Relaxed surfaces of FeNbO4 (I41md)

Miller indices refer to the conventional cell with roughly a = 6.6 Å, c = 6.1 Å. A slab's termination, or an adsorbate's site, needn't be the most stable one. Unless it was free, the lattice is the bulk crystal's, which may come from another functional.

A (100) slab (6 Fe, 6 Nb and 24 O atoms), relaxed in r2SCAN:
36
Lattice="6.0664 0 0 0 6.6214 0 0 0 24.0398" pbc="T T F"
O 4.522 0 7.414
O 1.521 0 7.491
Nb 3.053 0 8.478
O 3.07 2.084 8.522
O 6.028 2.064 8.528
O 3.07 4.538 8.522
O 6.028 4.557 8.528
Fe 6.031 0 8.678
Fe 1.499 3.311 8.77
Nb 4.592 3.311 8.875
O 4.517 0 10.039
O 1.494 0 10.07
O 1.537 3.311 10.677
O 4.591 3.311 10.727
Nb 1.662 0 12.02
Fe 4.595 0 12.02
O 0.04 1.371 12.02
O 3.019 1.366 12.02
Nb 0.167 3.311 12.02
Fe 3.043 3.311 12.02
O 0.04 5.25 12.02
O 3.019 5.255 12.02
O 4.591 3.311 13.313
O 1.537 3.311 13.363
O 1.494 0 13.97
O 4.517 0 14
Nb 4.592 3.311 15.165
Fe 1.499 3.311 15.27
Fe 6.031 0 15.362
O 3.07 2.084 15.518
O 6.028 2.064 15.512
O 3.07 4.538 15.518
O 6.028 4.557 15.512
Nb 3.053 0 15.562
O 1.521 0 16.549
O 4.522 0 16.626

A (100) slab with OH added as an adsorbate (6 Fe, 1 H, 6 Nb and 25 O atoms, net moment 1 μB), relaxed in r2SCAN with the first 22 atoms held:
38
Lattice="6.0664 0 0 0 6.6214 0 0 0 24.0398" pbc="T T F"
O 1.521 0 6.241
O 4.522 0 6.164
Nb 3.053 0 7.228
O 3.07 2.084 7.272
O 6.028 2.064 7.278
O 3.07 4.538 7.272
O 6.028 4.557 7.278
Fe 6.031 0 7.428
Fe 1.499 3.311 7.52
Nb 4.592 3.311 7.625
O 1.494 0 8.82
O 4.517 0 8.789
O 1.537 3.311 9.427
O 4.591 3.311 9.477
Nb 1.662 0 10.77
Fe 4.595 0 10.77
O 0.04 1.371 10.77
O 3.019 1.366 10.77
Nb 0.167 3.311 10.77
Fe 3.043 3.311 10.77
O 0.04 5.25 10.77
O 3.019 5.255 10.77
O 1.582 3.289 12.042
O 4.633 3.31 12.068
O 1.448 0.018 12.749
O 4.637 0.016 12.802
Fe 1.523 3.357 13.915
O 0.059 4.579 14.031
O 3.021 4.623 14.034
Fe 6.042 6.538 14
O 0.061 2.03 14.145
O 3.051 2.021 14.138
Nb 4.641 3.186 14.145
Nb 3.029 6.561 14.271
O 1.421 6.581 15.216
O 4.606 6.563 15.27
O 4.571 3.567 16.002
H 4.691 4.422 16.429

A (100) slab with OH added as an adsorbate (6 Fe, 1 H, 6 Nb and 25 O atoms, net moment 1 μB), relaxed in r2SCAN with the first 22 atoms held:
38
Lattice="6.0664 0 0 0 6.6214 0 0 0 24.0398" pbc="T T F"
O 1.521 0 6.241
O 4.522 0 6.164
Nb 3.053 0 7.228
O 3.07 2.084 7.272
O 6.028 2.064 7.278
O 3.07 4.538 7.272
O 6.028 4.557 7.278
Fe 6.031 0 7.428
Fe 1.499 3.311 7.52
Nb 4.592 3.311 7.625
O 1.494 0 8.82
O 4.517 0 8.789
O 1.537 3.311 9.427
O 4.591 3.311 9.477
Nb 1.662 0 10.77
Fe 4.595 0 10.77
O 0.04 1.371 10.77
O 3.019 1.366 10.77
Nb 0.167 3.311 10.77
Fe 3.043 3.311 10.77
O 0.04 5.25 10.77
O 3.019 5.255 10.77
O 4.573 3.322 12.019
O 1.508 3.31 12.06
O 1.417 6.617 12.773
O 4.597 6.611 12.825
Nb 4.572 3.33 13.874
Fe 6.016 0.007 14.041
O 3.09 2.015 14.18
O 5.954 2.053 14.211
O 3.069 4.592 14.237
O 5.962 4.581 14.216
Nb 3.031 0.011 14.316
Fe 1.463 3.308 14.488
O 1.39 0.028 15.233
O 4.584 0.01 15.31
O 1.546 3.22 16.292
H 1.208 2.431 16.73

A (100) slab (6 Fe, 6 Nb and 24 O atoms), relaxed in HSE06+D4 with the first 22 atoms held:
36
Lattice="6.0664 0 0 0 6.6214 0 0 0 24.0398" pbc="T T F"
O 1.521 0 6.241
O 4.522 0 6.164
Nb 3.053 0 7.228
O 3.07 2.084 7.272
O 6.028 2.064 7.278
O 3.07 4.538 7.272
O 6.028 4.557 7.278
Fe 6.031 0 7.428
Fe 1.499 3.311 7.52
Nb 4.592 3.311 7.625
O 1.494 0 8.82
O 4.517 0 8.789
O 1.537 3.311 9.427
O 4.591 3.311 9.477
Nb 1.662 0 10.77
Fe 4.595 0 10.77
O 0.04 1.371 10.77
O 3.019 1.366 10.77
Nb 0.167 3.311 10.77
Fe 3.043 3.311 10.77
O 0.04 5.25 10.77
O 3.019 5.255 10.77
O 1.518 3.311 12.097
O 4.6 3.311 12.052
O 1.505 0 12.69
O 4.484 0 12.805
Nb 4.59 3.311 13.895
Fe 1.509 3.311 14.013
Fe 0.001 0 14.14
O 3.078 2.088 14.249
O 3.078 4.533 14.249
Nb 3.105 0 14.313
O 6.023 2.09 14.254
O 6.023 4.531 14.254
O 1.549 0 15.272
O 4.514 0 15.415

A (100) slab with OH added as an adsorbate (6 Fe, 1 H, 6 Nb and 25 O atoms, net moment 1 μB), relaxed in HSE06+D4 with the first 22 atoms held:
38
Lattice="6.0664 0 0 0 6.6214 0 0 0 24.0398" pbc="T T F"
O 1.521 0 6.241
O 4.522 0 6.164
Nb 3.053 0 7.228
O 3.07 2.084 7.272
O 6.028 2.064 7.278
O 3.07 4.538 7.272
O 6.028 4.557 7.278
Fe 6.031 0 7.428
Fe 1.499 3.311 7.52
Nb 4.592 3.311 7.625
O 1.494 0 8.82
O 4.517 0 8.789
O 1.537 3.311 9.427
O 4.591 3.311 9.477
Nb 1.662 0 10.77
Fe 4.595 0 10.77
O 0.04 1.371 10.77
O 3.019 1.366 10.77
Nb 0.167 3.311 10.77
Fe 3.043 3.311 10.77
O 0.04 5.25 10.77
O 3.019 5.255 10.77
O 1.566 3.291 12.027
O 4.648 3.311 12.053
O 1.452 0.016 12.741
O 4.643 0.014 12.826
Fe 1.551 3.347 13.901
O 0.055 4.566 14.03
O 3.033 4.631 14.014
Fe 6.056 6.548 13.991
O 0.059 2.037 14.124
O 3.068 2.019 14.102
Nb 4.665 3.205 14.119
Nb 3.046 6.566 14.253
O 1.435 6.587 15.185
O 4.604 6.568 15.253
O 4.543 3.527 15.971
H 4.651 4.343 16.462
